Relaxed structures from a DFT study of an adlayer of CH3 on Ni(111)

They can include metastable forms and reference structures, such as a clean host or a free molecule. Learned potentials proposed many of the starting structures, and made any amorphous part.

A slab (C9H27Ni64, net moment 36.5 μB), relaxed in rev-vdW-DF2 with the first 32 atoms held:
100
Lattice="9.8909 0 0 -4.9455 8.5658 0 0 0 22.5" pbc="T T F"
Ni 0 0 6
Ni 2.473 0 6
Ni 4.946 0 6
Ni 7.418 0 6
Ni -1.236 2.141 6
Ni 1.236 2.141 6
Ni 3.709 2.141 6
Ni 6.182 2.141 6
Ni -2.473 4.283 6
Ni 0 4.283 6
Ni 2.473 4.283 6
Ni 4.946 4.283 6
Ni -3.709 6.424 6
Ni -1.236 6.424 6
Ni 1.236 6.424 6
Ni 3.709 6.424 6
Ni 0 1.428 8.019
Ni 2.473 1.428 8.019
Ni 4.946 1.428 8.019
Ni 7.418 1.428 8.019
Ni -1.236 3.569 8.019
Ni 1.236 3.569 8.019
Ni 3.709 3.569 8.019
Ni 6.182 3.569 8.019
Ni -2.473 5.71 8.019
Ni 0 5.71 8.019
Ni 2.473 5.71 8.019
Ni 4.946 5.71 8.019
Ni -3.709 7.852 8.019
Ni -1.236 7.852 8.019
Ni 1.236 7.852 8.019
Ni 3.709 7.852 8.019
Ni 1.249 0.698 10.02
Ni 3.708 0.691 10.03
Ni 6.181 0.702 10.004
Ni 8.666 0.724 9.997
Ni -0.004 2.874 10.02
Ni 2.475 2.858 9.984
Ni 4.958 2.853 9.997
Ni 7.426 2.869 10.049
Ni 1.232 4.997 10.041
Ni 3.724 5.015 10.035
Ni 2.494 7.12 10.036
Ni -1.232 5.001 10.115
Ni 6.208 4.992 10.052
Ni -2.458 7.128 10.085
Ni -0.001 7.127 10.066
Ni 4.951 7.126 10.064
Ni -0.007 0.032 12.016
Ni 7.45 -0.001 11.95
Ni -1.217 2.117 12.04
Ni 1.24 2.14 11.951
Ni 3.691 2.137 11.955
Ni 6.196 2.104 12.005
Ni 4.959 4.245 11.991
Ni 2.495 4.267 11.993
Ni 1.296 6.423 12.036
Ni 2.453 0.029 12.138
Ni 4.972 0.033 12.062
Ni 0.045 4.263 12.147
Ni 6.177 6.413 12.054
Ni 7.428 4.234 12.196
Ni -1.201 6.457 12.202
Ni 3.74 6.439 12.292
C 3.656 3.426 13.567
C 5.607 0.975 13.745
C 8.915 1.086 13.739
C 5.109 6.337 13.844
C 2.393 6.667 13.833
H 6.133 1.936 13.931
H 6.228 6.282 13.892
H 1.28 6.683 13.91
H 9.589 0.251 13.987
C 2.105 0.495 14.011
H 3.411 2.439 13.989
H 4.631 3.695 13.998
C 0.553 3.918 14.012
H 2.918 4.111 14.011
C 7.209 3.956 14.128
C -1.024 6.714 14.142
H 7.95 0.858 14.198
H 1.576 1.423 14.246
H 6.197 0.208 14.257
H 4.661 1.078 14.282
H -0.55 1.945 14.267
H 1.129 3.02 14.254
H 2.729 7.587 14.322
H 1.089 4.768 14.44
H 4.774 5.45 14.386
H -0.484 7.612 14.448
H 3.086 0.532 14.497
H 7.679 3.033 14.477
H -0.423 3.842 14.497
H 6.177 3.961 14.494
H -0.508 5.841 14.542
H 2.717 5.833 14.467
H 4.833 7.204 14.453
H -3.397 8.242 14.475
H -2.175 4.81 14.583
H -2.028 6.767 14.574

A slab (C10H30Ni64, net moment 37.2 μB), relaxed in rev-vdW-DF2 with the first 32 atoms held:
104
Lattice="9.8909 0 0 -4.9455 8.5658 0 0 0 22.5" pbc="T T F"
Ni 0 0 6
Ni 2.473 0 6
Ni 4.946 0 6
Ni 7.418 0 6
Ni -1.236 2.141 6
Ni 1.236 2.141 6
Ni 3.709 2.141 6
Ni 6.182 2.141 6
Ni -2.473 4.283 6
Ni 0 4.283 6
Ni 2.473 4.283 6
Ni 4.946 4.283 6
Ni -3.709 6.424 6
Ni -1.236 6.424 6
Ni 1.236 6.424 6
Ni 3.709 6.424 6
Ni 0 1.428 8.019
Ni 2.473 1.428 8.019
Ni 4.946 1.428 8.019
Ni 7.418 1.428 8.019
Ni -1.236 3.569 8.019
Ni 1.236 3.569 8.019
Ni 3.709 3.569 8.019
Ni 6.182 3.569 8.019
Ni -2.473 5.71 8.019
Ni 0 5.71 8.019
Ni 2.473 5.71 8.019
Ni 4.946 5.71 8.019
Ni -3.709 7.852 8.019
Ni -1.236 7.852 8.019
Ni 1.236 7.852 8.019
Ni 3.709 7.852 8.019
Ni 1.234 0.724 10.028
Ni 3.698 0.708 10.031
Ni 6.177 0.697 9.999
Ni 8.658 0.724 9.987
Ni 0.009 2.841 10.005
Ni 2.45 2.838 10.048
Ni 4.941 2.854 9.993
Ni 7.413 2.886 10.032
Ni 1.249 4.978 10.033
Ni 3.715 5.013 10.043
Ni 6.213 5.01 10.045
Ni 2.487 7.123 10.038
Ni -1.224 4.992 10.113
Ni -2.454 7.137 10.083
Ni -0.006 7.115 10.063
Ni 4.946 7.14 10.065
Ni 4.974 0.009 12.025
Ni 7.457 0.02 11.983
Ni -0.029 0.094 12.01
Ni 2.416 0.12 12.028
Ni 6.189 2.103 11.973
Ni 8.643 2.144 11.964
Ni 3.711 2.157 12.002
Ni 0.126 4.125 12.005
Ni 2.536 4.23 12.038
Ni 5.003 4.271 11.966
Ni 1.282 6.408 12.008
Ni 6.149 6.438 12.043
Ni 7.413 4.264 12.237
Ni -1.201 6.417 12.241
Ni 3.714 6.457 12.289
Ni 1.573 2.181 13.494
H -0.414 4.334 13.501
H -2.561 7.951 13.474
C 8.68 0.998 13.633
C 3.964 3.505 13.556
C 5.555 0.755 13.762
H 4.935 3.998 13.797
C 2.31 6.446 13.814
H 1.187 6.466 13.838
H 6.12 6.503 13.897
C 5.004 6.556 13.851
C 2.163 0.395 14.027
H 6.106 1.69 13.962
H 8.436 2.024 13.97
C 0.474 3.73 13.968
H 7.912 0.367 14.09
H -0.251 0.756 14.112
H 4.041 2.537 14.067
H 3.198 4.063 14.105
C 7.129 4.034 14.19
C -1.061 6.537 14.234
H 4.589 0.87 14.263
H 1.153 8.527 14.281
H 2.588 5.567 14.404
H 2.612 7.313 14.409
H 4.734 7.47 14.385
H 6.681 3.085 14.505
H 1.037 4.498 14.501
H 4.663 5.709 14.457
H -0.613 7.484 14.537
H 6.5 4.832 14.596
H 1.353 0.039 14.68
H 3.053 0.452 14.655
H -0.142 3.196 14.709
H -1.796 4.114 14.694
H -0.464 5.731 14.665
H -2.06 6.47 14.681
C 1.928 2.382 15.513
H 2.891 1.943 15.796
H 1.923 3.437 15.811
H 1.116 1.855 16.032

A slab (C10H30Ni64, net moment 36.9 μB), relaxed in rev-vdW-DF2 with the first 32 atoms held:
104
Lattice="9.8909 0 0 -4.9455 8.5658 0 0 0 22.5" pbc="T T F"
Ni 0 0 6
Ni 2.473 0 6
Ni 4.946 0 6
Ni 7.418 0 6
Ni -1.236 2.141 6
Ni 1.236 2.141 6
Ni 3.709 2.141 6
Ni 6.182 2.141 6
Ni -2.473 4.283 6
Ni 0 4.283 6
Ni 2.473 4.283 6
Ni 4.946 4.283 6
Ni -3.709 6.424 6
Ni -1.236 6.424 6
Ni 1.236 6.424 6
Ni 3.709 6.424 6
Ni 0 1.428 8.019
Ni 2.473 1.428 8.019
Ni 4.946 1.428 8.019
Ni 7.418 1.428 8.019
Ni -1.236 3.569 8.019
Ni 1.236 3.569 8.019
Ni 3.709 3.569 8.019
Ni 6.182 3.569 8.019
Ni -2.473 5.71 8.019
Ni 0 5.71 8.019
Ni 2.473 5.71 8.019
Ni 4.946 5.71 8.019
Ni -3.709 7.852 8.019
Ni -1.236 7.852 8.019
Ni 1.236 7.852 8.019
Ni 3.709 7.852 8.019
Ni 1.231 0.721 10.028
Ni 3.69 0.705 10.037
Ni 6.169 0.712 9.995
Ni 8.662 0.722 9.988
Ni 0.007 2.846 10.025
Ni 2.449 2.837 10.038
Ni 4.95 2.853 9.999
Ni 1.242 4.981 10.029
Ni 3.72 4.997 10.012
Ni 2.478 7.122 9.999
Ni 7.429 2.881 10.053
Ni -1.223 5.001 10.113
Ni 6.223 5.015 10.059
Ni -2.468 7.132 10.12
Ni -0.013 7.13 10.063
Ni 4.967 7.126 10.063
Ni 2.476 8.56 11.935
Ni 4.97 0.039 12.044
Ni 9.858 0.03 11.99
Ni 2.401 0.118 12.05
Ni 6.208 2.108 11.995
Ni 8.674 2.096 12.017
Ni 3.693 2.163 11.994
Ni 0.111 4.138 12.024
Ni 2.529 4.235 12.018
Ni 5.009 4.293 11.952
Ni 1.266 6.421 12.008
Ni 3.669 6.442 12.065
Ni -2.45 4.255 12.222
Ni 6.117 6.414 12.237
Ni -1.184 6.464 12.23
Ni 1.539 2.287 13.518
C 3.892 3.563 13.516
H -0.274 4.59 13.518
H -2.793 8.004 13.503
C 5.655 0.973 13.725
C 8.939 1.025 13.69
H 4.91 3.985 13.713
C 2.514 6.67 13.734
H 9.484 0.083 13.892
H 6.14 1.95 13.935
H 1.423 6.588 13.929
C 2.155 0.496 14.027
H 3.92 2.602 14.046
C 0.567 3.935 14
H 3.199 4.188 14.093
C 5.546 6.351 14.14
H 6.263 0.216 14.23
H 7.967 0.915 14.182
H -0.391 1.788 14.249
C 7.358 3.905 14.159
C -0.844 6.755 14.177
H 2.82 7.602 14.218
H 4.695 1.022 14.25
H 2.976 5.861 14.313
H 7.88 2.988 14.439
H 1.24 4.68 14.433
H -0.368 7.698 14.438
H 4.916 5.524 14.467
H 5.074 7.261 14.52
H 3.1 0.496 14.572
H 6.347 3.861 14.579
H -2.023 4.755 14.62
H -0.259 5.959 14.644
H -3.381 6.236 14.642
H -1.831 6.753 14.646
H 1.37 0.239 14.754
H -0.069 3.562 14.819
C 1.929 2.478 15.535
H 2.843 1.945 15.82
H 2.031 3.532 15.817
H 1.072 2.038 16.066

A slab (C10H30Ni64, net moment 37.2 μB), relaxed in rev-vdW-DF2 with the first 32 atoms held:
104
Lattice="9.8909 0 0 -4.9455 8.5658 0 0 0 22.5" pbc="T T F"
Ni 0 0 6
Ni 2.473 0 6
Ni 4.946 0 6
Ni 7.418 0 6
Ni -1.236 2.141 6
Ni 1.236 2.141 6
Ni 3.709 2.141 6
Ni 6.182 2.141 6
Ni -2.473 4.283 6
Ni 0 4.283 6
Ni 2.473 4.283 6
Ni 4.946 4.283 6
Ni -3.709 6.424 6
Ni -1.236 6.424 6
Ni 1.236 6.424 6
Ni 3.709 6.424 6
Ni 0 1.428 8.019
Ni 2.473 1.428 8.019
Ni 4.946 1.428 8.019
Ni 7.418 1.428 8.019
Ni -1.236 3.569 8.019
Ni 1.236 3.569 8.019
Ni 3.709 3.569 8.019
Ni 6.182 3.569 8.019
Ni -2.473 5.71 8.019
Ni 0 5.71 8.019
Ni 2.473 5.71 8.019
Ni 4.946 5.71 8.019
Ni -3.709 7.852 8.019
Ni -1.236 7.852 8.019
Ni 1.236 7.852 8.019
Ni 3.709 7.852 8.019
Ni 1.235 0.723 10.028
Ni 3.7 0.708 10.03
Ni 6.179 0.697 9.998
Ni 8.66 0.723 9.988
Ni 0.01 2.84 10.005
Ni 2.452 2.837 10.049
Ni 4.943 2.853 9.993
Ni 7.415 2.886 10.032
Ni 1.25 4.976 10.034
Ni 3.716 5.013 10.043
Ni 6.215 5.01 10.044
Ni 2.488 7.122 10.037
Ni -1.222 4.991 10.114
Ni -2.451 7.137 10.082
Ni -0.004 7.114 10.064
Ni 4.947 7.14 10.065
Ni 4.978 0.008 12.025
Ni 7.458 0.017 11.981
Ni -0.026 0.093 12.011
Ni 2.42 0.121 12.027
Ni 6.193 2.102 11.973
Ni 8.645 2.141 11.965
Ni 3.716 2.158 12.004
Ni 0.13 4.121 12.007
Ni 2.539 4.229 12.038
Ni 5.007 4.272 11.965
Ni 1.285 6.405 12.008
Ni 6.154 6.439 12.042
Ni 7.417 4.263 12.237
Ni -1.197 6.415 12.243
Ni 3.718 6.456 12.287
Ni 1.585 2.179 13.497
H -0.41 4.321 13.505
H -2.532 7.954 13.473
C 8.697 1.004 13.641
C 3.976 3.504 13.558
C 5.577 0.749 13.759
H 4.939 4.016 13.794
C 2.318 6.438 13.812
H 1.196 6.456 13.838
C 5.012 6.566 13.848
H 6.128 6.514 13.892
C 2.183 0.396 14.027
H 6.13 1.682 13.96
H 8.431 2.025 13.976
C 0.482 3.725 13.972
H 7.943 0.356 14.097
H -0.228 0.784 14.118
H 4.074 2.54 14.073
H 3.203 4.051 14.108
C 7.129 4.036 14.189
C -1.052 6.532 14.236
H 4.612 0.864 14.262
H 1.174 8.519 14.275
H 2.599 5.559 14.401
H 2.62 7.306 14.409
H 4.742 7.482 14.378
H 6.65 3.103 14.503
H 1.042 4.496 14.502
H 4.673 5.721 14.456
H -0.593 7.473 14.539
H 6.528 4.854 14.595
H 1.376 0.034 14.681
H 3.074 0.459 14.654
H -0.129 3.189 14.716
H -1.793 4.083 14.692
H -0.465 5.718 14.667
H -2.051 6.476 14.686
C 1.946 2.382 15.515
H 2.916 1.955 15.793
H 1.931 3.436 15.815
H 1.143 1.845 16.038

A slab (C10H30Ni64, net moment 35.4 μB), relaxed in rev-vdW-DF2 with the first 32 atoms held:
104
Lattice="9.8909 0 0 -4.9455 8.5658 0 0 0 22.5" pbc="T T F"
Ni 0 0 6
Ni 2.473 0 6
Ni 4.946 0 6
Ni 7.418 0 6
Ni -1.236 2.141 6
Ni 1.236 2.141 6
Ni 3.709 2.141 6
Ni 6.182 2.141 6
Ni -2.473 4.283 6
Ni 0 4.283 6
Ni 2.473 4.283 6
Ni 4.946 4.283 6
Ni -3.709 6.424 6
Ni -1.236 6.424 6
Ni 1.236 6.424 6
Ni 3.709 6.424 6
Ni 0 1.428 8.019
Ni 2.473 1.428 8.019
Ni 4.946 1.428 8.019
Ni 7.418 1.428 8.019
Ni -1.236 3.569 8.019
Ni 1.236 3.569 8.019
Ni 3.709 3.569 8.019
Ni 6.182 3.569 8.019
Ni -2.473 5.71 8.019
Ni 0 5.71 8.019
Ni 2.473 5.71 8.019
Ni 4.946 5.71 8.019
Ni -3.709 7.852 8.019
Ni -1.236 7.852 8.019
Ni 1.236 7.852 8.019
Ni 3.709 7.852 8.019
Ni 1.238 0.726 10.017
Ni 3.717 0.715 10.01
Ni 6.205 0.698 10.021
Ni 8.674 0.717 10.014
Ni 2.462 2.853 10.021
Ni 4.955 2.854 9.998
Ni 1.218 5.003 10.046
Ni 3.7 5.023 10.037
Ni 6.197 4.98 10.026
Ni -2.445 7.114 10.012
Ni 2.502 7.141 10.048
Ni 4.939 7.115 10.03
Ni 0.021 2.868 10.081
Ni 7.435 2.864 10.051
Ni -1.236 5 10.138
Ni 0.001 7.134 10.058
Ni -2.443 8.561 11.936
Ni 4.97 0.042 12.027
Ni -1.194 2.12 12.025
Ni 6.187 2.117 12.001
Ni 3.699 2.169 11.991
Ni 2.444 4.274 11.982
Ni 4.943 4.311 11.971
Ni 1.316 6.439 11.99
Ni 6.175 6.359 11.958
Ni -4.906 8.511 11.993
Ni 7.53 0.028 12.063
Ni 1.284 2.113 12.246
Ni 7.377 4.24 12.211
Ni -0.02 4.254 12.21
Ni -1.139 6.458 12.276
Ni 3.692 6.44 12.874
C -3.651 7.752 13.379
C 3.7 3.661 13.466
H 1.004 6.839 13.55
C 8.286 0.956 13.727
H -3.494 6.687 13.696
H -2.687 8.235 13.662
C 5.214 0.987 13.756
H 4.532 4.339 13.768
H -1.098 1.934 13.876
H 2.798 4.18 13.859
C 2.082 6.666 13.926
H 5.775 1.91 13.98
H 3.803 2.771 14.09
C 6.925 3.961 14.112
H -4.348 8.153 14.116
H 8.93 0.23 14.223
H 4.229 1.109 14.216
C 1.617 1.854 14.194
C -0.039 4.154 14.152
C -1.072 6.906 14.248
H 5.714 0.171 14.286
H 7.367 1.03 14.309
H 5.928 3.644 14.422
H 2.465 1.212 14.455
H 7.636 3.255 14.544
H 0.943 4.479 14.505
H -0.797 4.817 14.537
H -1.23 7.95 14.517
H 0.715 1.401 14.62
H -0.225 3.16 14.552
H -2.793 4.939 14.576
H 1.952 5.811 14.596
H 2.222 7.553 14.555
H 1.779 2.815 14.675
H -1.906 6.336 14.672
C 4.309 6.249 14.826
H -0.162 6.585 14.763
H 5.337 5.878 14.856
H 4.262 7.227 15.327
H 3.684 5.55 15.396

A slab (C11H33Ni64, net moment 37.4 μB), relaxed in rev-vdW-DF2 with the first 32 atoms held:
108
Lattice="9.8909 0 0 -4.9455 8.5658 0 0 0 22.5" pbc="T T F"
Ni 0 0 6
Ni 2.473 0 6
Ni 4.946 0 6
Ni 7.418 0 6
Ni -1.236 2.141 6
Ni 1.236 2.141 6
Ni 3.709 2.141 6
Ni 6.182 2.141 6
Ni -2.473 4.283 6
Ni 0 4.283 6
Ni 2.473 4.283 6
Ni 4.946 4.283 6
Ni -3.709 6.424 6
Ni -1.236 6.424 6
Ni 1.236 6.424 6
Ni 3.709 6.424 6
Ni 0 1.428 8.019
Ni 2.473 1.428 8.019
Ni 4.946 1.428 8.019
Ni 7.418 1.428 8.019
Ni -1.236 3.569 8.019
Ni 1.236 3.569 8.019
Ni 3.709 3.569 8.019
Ni 6.182 3.569 8.019
Ni -2.473 5.71 8.019
Ni 0 5.71 8.019
Ni 2.473 5.71 8.019
Ni 4.946 5.71 8.019
Ni -3.709 7.852 8.019
Ni -1.236 7.852 8.019
Ni 1.236 7.852 8.019
Ni 3.709 7.852 8.019
Ni 1.253 0.7 10.044
Ni 6.194 0.718 10.036
Ni 8.653 0.733 10.031
Ni -0.014 2.836 10.021
Ni 2.476 2.841 10.01
Ni 4.961 2.855 10.037
Ni -1.226 4.989 10.038
Ni 1.242 4.999 10.047
Ni 3.708 4.99 10.006
Ni 6.207 4.985 10.03
Ni -2.468 7.139 10.037
Ni 0.015 7.149 10.049
Ni 2.462 7.131 10.038
Ni 4.946 7.139 10.005
Ni 3.713 0.709 10.071
Ni 7.439 2.857 10.094
Ni 9.869 0.018 11.981
Ni 1.214 2.125 11.98
Ni 6.175 2.139 12.033
Ni 0.004 4.226 11.998
Ni 2.484 4.249 12.019
Ni 4.977 4.304 12.002
Ni -3.718 6.439 12.017
Ni -1.215 6.437 11.987
Ni 3.691 6.402 11.988
Ni 2.524 8.563 12.023
Ni 4.997 0.036 12.092
Ni 3.669 2.173 12.067
Ni -2.459 4.338 12.13
Ni 1.217 6.394 12.164
Ni -2.467 8.525 12.162
H -0.867 2.61 13.536
C 0.177 2.916 13.614
C 4.828 5.772 13.591
C 8.626 0.155 13.668
H 9.732 0.236 13.839
C 5.623 1.011 13.76
C 3.245 3.077 13.823
H 6.114 2.015 13.913
H 0.836 2.09 13.938
H 8.211 1.099 14.046
H 2.704 4.025 14.035
H 5.012 4.773 14.018
H 3.841 6.087 13.992
H 5.583 6.444 14.039
C -2.256 4.473 14.089
C 1.056 6.313 14.109
C -2.43 8.12 14.086
H 0.412 3.844 14.178
H 6.253 0.289 14.287
H 4.671 1.092 14.295
H 2.685 2.281 14.328
H 4.218 3.168 14.323
H -1.274 4.904 14.338
H 3.361 7.909 14.332
H 7.534 3.402 14.384
H -1.934 7.179 14.371
H 1.334 5.33 14.52
H 0.045 6.571 14.465
H 1.75 7.045 14.543
H -3.444 8.098 14.515
H 3.061 0.374 14.572
H 6.877 5.032 14.648
Ni -0.851 3.162 15.66
H 0.417 1.109 16.141
H 7.44 1.511 16.242
H 1.46 2.577 16.337
C 0.487 2.12 16.571
H 0.121 5.114 16.601
H 6.759 3.133 16.689
C 7.63 2.468 16.755
H -1.674 5.181 16.87
C -0.766 4.57 16.961
H 0.319 2.092 17.654
H 7.918 2.299 17.798
H -0.625 4.214 17.986

A slab (C11H33Ni64, net moment 35 μB), relaxed in rev-vdW-DF2 with the first 32 atoms held:
108
Lattice="9.8909 0 0 -4.9455 8.5658 0 0 0 22.5" pbc="T T F"
Ni 0 0 6
Ni 2.473 0 6
Ni 4.946 0 6
Ni 7.418 0 6
Ni -1.236 2.141 6
Ni 1.236 2.141 6
Ni 3.709 2.141 6
Ni 6.182 2.141 6
Ni -2.473 4.283 6
Ni 0 4.283 6
Ni 2.473 4.283 6
Ni 4.946 4.283 6
Ni -3.709 6.424 6
Ni -1.236 6.424 6
Ni 1.236 6.424 6
Ni 3.709 6.424 6
Ni 0 1.428 8.019
Ni 2.473 1.428 8.019
Ni 4.946 1.428 8.019
Ni 7.418 1.428 8.019
Ni -1.236 3.569 8.019
Ni 1.236 3.569 8.019
Ni 3.709 3.569 8.019
Ni 6.182 3.569 8.019
Ni -2.473 5.71 8.019
Ni 0 5.71 8.019
Ni 2.473 5.71 8.019
Ni 4.946 5.71 8.019
Ni -3.709 7.852 8.019
Ni -1.236 7.852 8.019
Ni 1.236 7.852 8.019
Ni 3.709 7.852 8.019
Ni 3.722 0.699 10.023
Ni 8.662 0.685 10.036
Ni -0.004 2.873 10.046
Ni 2.472 2.858 10.039
Ni 4.945 2.87 10.044
Ni 7.42 2.86 9.997
Ni -1.197 4.996 10.045
Ni 3.737 4.982 10.03
Ni -2.457 7.129 9.996
Ni 0.012 7.147 10.047
Ni 2.467 7.144 9.993
Ni 4.973 7.135 10.017
Ni 1.226 0.724 10.052
Ni 6.162 0.708 10.055
Ni 1.239 4.975 10.09
Ni 6.182 4.976 10.062
Ni 8.669 2.1 11.948
Ni 3.757 6.451 11.918
Ni 3.766 2.083 11.971
Ni 1.193 2.22 12.044
Ni 6.175 2.17 11.974
Ni -2.341 4.252 12.049
Ni 2.607 4.259 12.043
Ni -3.67 6.421 12.028
Ni -1.163 6.438 12.017
Ni 1.199 6.454 11.998
Ni -2.462 8.544 11.98
Ni 7.369 0.001 12.095
Ni 4.968 8.523 12.219
H 6.347 4.96 12.822
Ni 4.927 0.074 12.99
Ni 4.898 4.324 13.118
Ni 0.128 4.275 13.164
C 2.493 7.037 13.417
C 7.27 1.485 13.543
H 3.208 2.194 13.494
C -2.392 7.162 13.514
H 1.175 1.633 13.61
H 3.437 6.428 13.582
H 2.234 4.435 13.675
H 1.651 6.324 13.694
H 8.288 1.85 13.787
H 6.577 2.343 13.762
C -1.622 4.295 13.806
H -1.41 6.75 13.85
C 3.961 1.448 13.958
C 0.741 2.608 14.05
H -3.183 6.57 14.006
H -2.447 8.161 13.969
C 3.289 4.36 14.151
C 4.957 8.27 14.206
H 7.037 0.762 14.323
H 2.549 7.709 14.272
H -1.771 3.407 14.426
H -2.006 5.135 14.379
H 4.673 2.066 14.515
H 4.889 7.214 14.496
H 9.038 0.233 14.622
H -0.12 2.231 14.614
H 0.907 0.114 14.687
H 3.261 1.005 14.686
H 1.495 2.901 14.786
H 3.21 3.476 14.79
H 3.288 5.233 14.818
C 5.551 4.353 15.023
C 0.199 8.194 14.966
H 6.41 3.681 15.105
C 0.193 4.915 15.102
H 0.877 7.348 15.067
H 5.872 5.385 15.234
H 1.261 5.073 15.297
H -0.352 5.84 15.285
H -0.76 7.93 15.431
H 5.553 0.482 15.525
H -0.174 4.146 15.795
H 4.827 4.067 15.795

A slab (C11H33Ni64, net moment 35.1 μB), relaxed in rev-vdW-DF2 with the first 32 atoms held:
108
Lattice="9.8909 0 0 -4.9455 8.5658 0 0 0 22.5" pbc="T T F"
Ni 0 0 6
Ni 2.473 0 6
Ni 4.946 0 6
Ni 7.418 0 6
Ni -1.236 2.141 6
Ni 1.236 2.141 6
Ni 3.709 2.141 6
Ni 6.182 2.141 6
Ni -2.473 4.283 6
Ni 0 4.283 6
Ni 2.473 4.283 6
Ni 4.946 4.283 6
Ni -3.709 6.424 6
Ni -1.236 6.424 6
Ni 1.236 6.424 6
Ni 3.709 6.424 6
Ni 0 1.428 8.019
Ni 2.473 1.428 8.019
Ni 4.946 1.428 8.019
Ni 7.418 1.428 8.019
Ni -1.236 3.569 8.019
Ni 1.236 3.569 8.019
Ni 3.709 3.569 8.019
Ni 6.182 3.569 8.019
Ni -2.473 5.71 8.019
Ni 0 5.71 8.019
Ni 2.473 5.71 8.019
Ni 4.946 5.71 8.019
Ni -3.709 7.852 8.019
Ni -1.236 7.852 8.019
Ni 1.236 7.852 8.019
Ni 3.709 7.852 8.019
Ni 3.728 0.703 10.033
Ni 6.158 0.705 10.018
Ni 8.658 0.708 9.989
Ni 2.461 2.839 10.037
Ni 0.028 2.857 10.048
Ni 7.401 2.866 10.005
Ni -1.214 4.972 10.022
Ni 6.155 4.989 10.031
Ni -2.478 7.123 10.015
Ni 4.935 7.125 10.015
Ni 0.017 7.151 10.046
Ni 1.257 0.707 10.052
Ni 4.938 2.889 10.066
Ni 1.248 5.008 10.081
Ni 3.711 5.008 10.096
Ni 2.49 7.133 10.055
Ni -1.248 2.167 11.931
Ni -1.187 6.412 11.94
Ni 7.362 0.057 11.962
Ni 3.745 2.05 11.977
Ni 6.133 2.096 11.996
Ni 2.47 4.233 12.006
Ni 7.345 4.3 12.005
Ni 6.138 6.417 12.022
Ni -2.336 8.544 12.033
Ni 4.927 8.513 11.97
Ni 1.227 6.502 12.062
Ni 1.131 2.015 12.229
Ni 0.026 4.242 12.183
Ni 5.079 4.012 13.012
H 3.515 7.187 13.083
H 2.285 3.076 13.307
H 4.96 6.022 13.276
C 4.612 7.141 13.335
Ni 0.004 8.518 13.304
C 7.484 1.524 13.457
C -2.367 5.74 13.456
H 1.678 6.059 13.634
H -2.753 8.224 13.617
H 8.172 2.359 13.73
H 4.05 2.692 13.694
H -1.393 6.272 13.668
C 3.236 3.529 13.845
H 6.507 1.868 13.858
H -2.219 4.747 13.91
Ni 3.385 5.455 13.887
C 1.244 7.12 14.013
H 7.791 0.654 14.059
C 0.675 1.471 14.119
H -3.082 6.266 14.1
C -1.77 8.541 14.107
C 0.04 4.262 14.159
H 4.867 7.551 14.319
H 0.865 0.439 14.399
H -0.324 1.711 14.469
H -0.244 5.253 14.508
H 2.102 7.605 14.486
H 2.963 0.911 14.622
H -0.689 3.556 14.574
H 1.018 4.032 14.585
H 1.37 2.087 14.701
H 0.621 6.724 14.826
H 2.976 3.308 14.899
H 6.754 3.462 14.927
C 5.782 3.968 14.878
H -1.688 7.742 14.861
C 5.257 0.591 15.225
H 5.885 4.992 15.254
H 6.327 0.681 15.44
H 4.771 1.561 15.355
H 5.082 3.438 15.534
C 3.313 5.783 15.825
H -0.125 8.441 15.931
H 2.269 5.635 16.143
H 3.626 6.812 16.064
H 3.965 5.069 16.344
